Relaxed structures: Fm-3m Pt(111) on I4/mmm VNi3(112)

6 cells of Pt(111) on 2 of VNi3(112), with [1-21] along [1-10]; the film is strained by +3.6% and +2.2% in the plane and −3.5% along its normal. The learned potential PET-MAD placed the film on the substrate, for up to three pairs of terminations. DFT then relaxed up to 6 Å on each side of the interface, with the rest of the substrate held and the rest of the film rigid, and the same atoms of each slab alone.

The interface (Ni36Pt36V12), relaxed in r2SCAN+rVV10:
84
Lattice="0 4.9271 0 -8.6499 0 0 0 0 38.4" pbc="T T F"
Ni -7.011 0 7.575
Ni -2.686 0 7.575
Ni -4.854 1.215 7.599
Ni -0.529 1.215 7.599
Ni -4.854 3.714 7.6
Ni -0.528 3.714 7.6
V -6.992 2.464 7.66
V -2.667 2.464 7.66
V -5.609 0 9.545
V -1.284 0 9.545
Ni -7.754 1.237 9.604
Ni -3.429 1.237 9.604
Ni -5.59 2.464 9.576
Ni -1.265 2.464 9.576
Ni -7.754 3.687 9.605
Ni -3.429 3.687 9.605
Ni -8.521 0.001 11.608
Ni -4.196 0.001 11.608
Ni -6.351 1.23 11.602
Ni -2.026 1.23 11.602
V -8.514 2.463 11.623
V -4.189 2.463 11.623
Ni -6.351 3.695 11.602
Ni -2.026 3.695 11.602
Ni -4.961 1.231 13.618
Ni -0.634 1.228 13.631
Ni -7.12 2.461 13.62
Ni -2.796 2.462 13.62
Ni -4.957 3.696 13.63
Ni -0.636 3.692 13.62
V -7.125 4.926 13.621
V -2.798 4.923 13.622
Ni -5.728 0.014 15.637
Ni -3.565 1.213 15.625
Ni -7.89 3.704 15.627
Ni -1.405 4.906 15.64
Ni -7.881 1.233 15.658
V -5.689 2.454 15.666
V -1.367 2.468 15.67
Ni -3.554 3.685 15.663
Ni -2.133 1.221 17.528
Ni -6.455 3.7 17.525
Ni -6.469 1.227 17.656
Ni -4.303 2.427 17.686
Ni -8.638 2.478 17.687
Ni -2.144 3.704 17.67
V -8.644 4.918 17.715
V -4.329 4.917 17.717
Pt -7.939 1.193 19.815
Pt -5.066 1.208 19.808
Pt -3.632 3.699 19.822
Pt -0.723 3.684 19.817
Pt -2.175 1.259 19.923
Pt -6.505 3.647 19.92
Pt -6.497 0.445 22.083
Pt -0.724 0.431 22.095
Pt -3.634 0.452 22.095
Pt -7.973 2.896 22.095
Pt -5.032 2.909 22.103
Pt -2.18 2.923 22.113
Pt -6.505 2.098 24.273
Pt -3.625 2.097 24.299
Pt -0.731 2.09 24.293
Pt -7.944 4.562 24.289
Pt -5.061 4.569 24.291
Pt -2.179 4.564 24.28
Pt -7.946 1.268 26.451
Pt -5.062 1.268 26.451
Pt -2.179 1.268 26.451
Pt -6.504 3.732 26.451
Pt -3.621 3.732 26.451
Pt -0.737 3.732 26.451
Pt -6.503 0.457 28.619
Pt -3.619 0.457 28.619
Pt -0.736 0.457 28.619
Pt -7.944 2.921 28.619
Pt -5.061 2.921 28.619
Pt -2.178 2.921 28.619
Pt -6.5 2.112 30.824
Pt -3.617 2.112 30.824
Pt -0.733 2.112 30.824
Pt -7.942 4.575 30.824
Pt -5.058 4.575 30.824
Pt -2.175 4.575 30.824

The strained slab of Fm-3m Pt(111) alone (Pt36), relaxed in r2SCAN+rVV10:
36
Lattice="0 4.9271 0 -8.6499 0 0 0 0 24" pbc="T T F"
Pt -7.94 1.252 6.577
Pt -5.057 1.252 6.577
Pt -2.174 1.252 6.577
Pt -6.498 3.716 6.577
Pt -3.615 3.716 6.577
Pt -0.732 3.716 6.577
Pt -6.501 0.442 8.78
Pt -3.617 0.442 8.78
Pt -0.734 0.442 8.78
Pt -7.942 2.906 8.78
Pt -5.059 2.906 8.78
Pt -2.176 2.906 8.78
Pt -6.502 2.089 10.93
Pt -3.619 2.089 10.93
Pt -0.735 2.089 10.93
Pt -7.944 4.552 10.93
Pt -5.06 4.552 10.93
Pt -2.177 4.552 10.93
Pt -7.944 1.27 13.086
Pt -5.061 1.27 13.086
Pt -2.177 1.27 13.086
Pt -6.502 3.734 13.086
Pt -3.619 3.734 13.086
Pt -0.736 3.734 13.086
Pt -6.501 0.459 15.254
Pt -3.618 0.459 15.254
Pt -0.734 0.459 15.254
Pt -7.942 2.923 15.254
Pt -5.059 2.923 15.254
Pt -2.176 2.923 15.254
Pt -6.498 2.114 17.459
Pt -3.615 2.114 17.459
Pt -0.732 2.114 17.459
Pt -7.94 4.577 17.459
Pt -5.057 4.577 17.459
Pt -2.173 4.577 17.459
